Relaxed structures: Hf2ZnC

In Hf2ZnC, every Zn atom was replaced by Mg, Cd or Hg. Each began in the structure of Hf2ZnC, and the atoms and the lattice relaxed within its symmetry.

Hf2ZnC (Cmcm), relaxed in PBEsol (VASP):
{"group": "Cmcm", "cell": {"a": 3.231, "b": 16.941, "c": 4.472}, "sites": [["C", "4c", 0, 0.3033, 0.25], ["Hf", "4c", 0, 0.1062, 0.75], ["Hf", "4c", 0, 0.2906, 0.75], ["Zn", "4c", 0, 0.4592, 0.75]]}

Hf2MgC (Cmcm), relaxed in PBEsol (VASP):
{"group": "Cmcm", "cell": {"a": 3.25, "b": 18.533, "c": 4.586}, "sites": [["C", "4c", 0, 0.2979, 0.25], ["Hf", "4c", 0, 0.1217, 0.75], ["Hf", "4c", 0, 0.288, 0.75], ["Mg", "4c", 0, 0.4566, 0.75]]}

Hf2HgC (Cmcm), relaxed in PBEsol (VASP):
{"group": "Cmcm", "cell": {"a": 3.247, "b": 17.776, "c": 4.573}, "sites": [["C", "4c", 0, 0.301, 0.25], ["Hf", "4c", 0, 0.1144, 0.75], ["Hf", "4c", 0, 0.2877, 0.75], ["Hg", "4c", 0, 0.4529, 0.75]]}

Hf2MgC (Cmcm), held on the lattice of Hf2ZnC, relaxed in r2SCAN (VASP):
{"group": "Cmcm", "cell": {"a": 3.252, "b": 17.078, "c": 4.489}, "sites": [["C", "4c", 0, 0.3012, 0.25], ["Hf", "4c", 0, 0.1124, 0.75], ["Hf", "4c", 0, 0.2899, 0.75], ["Mg", "4c", 0, 0.4584, 0.75]]}

Hf2MgC (Cmcm), held on the lattice of Hf2ZnC, relaxed in PBEsol (VASP):
{"group": "Cmcm", "cell": {"a": 3.231, "b": 16.941, "c": 4.472}, "sites": [["C", "4c", 0, 0.3014, 0.25], ["Hf", "4c", 0, 0.1122, 0.75], ["Hf", "4c", 0, 0.2899, 0.75], ["Mg", "4c", 0, 0.4578, 0.75]]}
